Relaxed point defects in NaRbAgSeCl (Cmc21)

Each is one defect in a periodic cell, named by the atoms that it adds and removes. Nearby atoms may have rearranged, and its site needn't be the most stable one. Unless it was free, the lattice is the bulk crystal's, which may come from another functional.

One Cl vacancy (Ag10Cl9Na10Rb10Se10, charge +1), relaxed in r2SCAN:
49
Lattice="2.2238 -8.0465 7.816 -2.2238 -8.0465 -7.816 8.895 0 -7.816" pbc="T T T"
Na 6.649 -10.383 -11.454
Ag 6.673 -4.125 -10.424
Cl 6.677 -8.095 -10.086
Cl 2.209 -8.099 -9.934
Se 6.658 -12.312 -9.084
Se 4.457 -4.348 -9.007
Na 2.224 -6.055 -7.964
Na 6.677 -6.076 -7.986
Rb 4.441 -9.518 -7.941
Ag 6.637 -12.048 -6.529
Ag 4.441 -3.991 -6.472
Ag 8.873 -3.909 -6.475
Ag 2.24 -12.021 -6.448
Cl 6.694 -7.99 -6.067
Cl 2.145 -7.98 -6.036
Se 8.889 -11.965 -5.165
Se -0.017 -11.663 -5.127
Se 4.456 -11.724 -5.113
Se 2.235 -3.687 -5.088
Se 6.665 -3.635 -5.1
Na 6.687 -10.032 -4.1
Rb 4.443 -6.569 -4.056
Na 4.447 -1.946 -4.079
Rb 6.579 -14.553 -3.964
Na 2.235 -9.985 -4.041
Rb 8.896 -6.535 -4.021
Rb 0.104 -6.512 -3.943
Ag 0.083 -12.066 -2.608
Ag 4.48 -12.058 -2.578
Ag 2.245 -4.076 -2.565
Ag 6.567 -4.09 -2.575
Cl 6.673 -8.108 -2.163
Cl 2.247 -8.082 -2.077
Se 2.264 -12.317 -1.207
Se 4.426 -4.392 -1.157
Se -0.005 -4.295 -1.196
Na 0.003 -13.867 -0.257
Rb 8.79 -9.634 -0.201
Na 6.677 -6.086 -0.177
Rb 2.313 -1.576 -0.182
Rb 0.02 -9.534 -0.105
Rb 4.462 -9.511 -0.087
Na 2.211 -6.084 -0.086
Ag 2.266 -12.035 1.345
Cl 6.757 -7.97 1.776
Cl 2.213 -8.031 1.882
Na 2.226 -10.049 3.847
Rb 4.454 -6.547 3.802
Cl 2.222 -8.037 5.931
